Relaxed structures from a DFT study of atomic F adsorbed on Si(100)-(2×1), with one F on each dimer atom

They can include metastable forms and reference structures, such as a clean host or a free molecule. Learned potentials proposed many of the starting structures, and made any amorphous part.

A slab (F9H16Si56, net moment 1 μB), relaxed in r2SCAN+rVV10 with the first 32 atoms held:
81
Lattice="10.8715 0 0 0 10.8715 0 0 0 27" pbc="T T F"
H 0.805 0.805 5.004
H 6.24 0.804 5
H 1.912 1.912 5.004
H 7.35 1.914 5
H 3.523 3.523 5.004
H 8.957 3.522 5
H 4.63 4.63 5.004
H 10.068 4.632 5
H 0.804 6.24 5
H 6.241 6.241 5.004
H 7.348 7.348 5.004
H 1.914 7.35 5
H 3.522 8.957 5
H 8.959 8.959 5.004
H 4.632 10.068 5
H 10.066 10.066 5.004
Si 0 0 5.927
Si 5.436 0 5.927
Si 2.718 2.718 5.927
Si 8.154 2.718 5.927
Si 0 5.436 5.927
Si 5.436 5.436 5.927
Si 2.718 8.154 5.927
Si 8.154 8.154 5.927
Si 4.077 1.359 7.286
Si 9.513 1.359 7.286
Si 1.359 4.077 7.286
Si 6.795 4.077 7.286
Si 4.077 6.795 7.286
Si 9.513 6.795 7.286
Si 1.359 9.513 7.286
Si 6.795 9.513 7.286
Si 8.144 0.017 8.64
Si 5.444 2.705 8.64
Si 10.85 2.74 8.646
Si 2.701 5.446 8.639
Si 8.175 5.415 8.646
Si 0.014 8.145 8.64
Si 5.417 8.173 8.645
Si 2.739 10.851 8.644
Si 1.36 1.359 9.932
Si 6.796 6.794 9.935
Si 6.799 1.366 10.038
Si 4.063 4.066 9.951
Si 1.353 6.791 10.038
Si 9.524 9.527 9.951
Si 9.513 4.077 10.077
Si 4.077 9.513 10.071
Si 0.021 0.018 11.289
Si 2.7 2.697 11.289
Si 5.436 5.428 11.262
Si 8.162 8.154 11.262
Si 5.462 0.008 11.433
Si 2.711 8.127 11.433
Si 8.137 2.711 11.451
Si 0.007 5.453 11.451
Si 9.542 1.294 12.731
Si 4.069 1.419 12.717
Si 1.424 4.048 12.731
Si 6.745 4.138 12.74
Si 4.127 6.738 12.717
Si 9.451 6.845 12.74
Si 1.299 9.521 12.717
Si 6.852 9.463 12.717
Si 2.456 0.263 13.924
Si 4.942 3.23 13.946
Si 3.229 4.946 13.947
Si 7.628 5.962 13.944
Si 5.921 7.669 13.911
Si 10.36 8.648 13.946
Si 8.644 10.36 13.947
Si 10.796 2.794 14.03
F 9.723 3.867 14.553
F 0.533 2.185 15.371
F 5.322 2.83 15.448
F 2.833 5.339 15.447
F 5.526 8.064 15.412
F 10.76 8.268 15.448
F 2.953 10.637 15.358
F 8.251 10.757 15.447
F 7.924 5.666 15.487
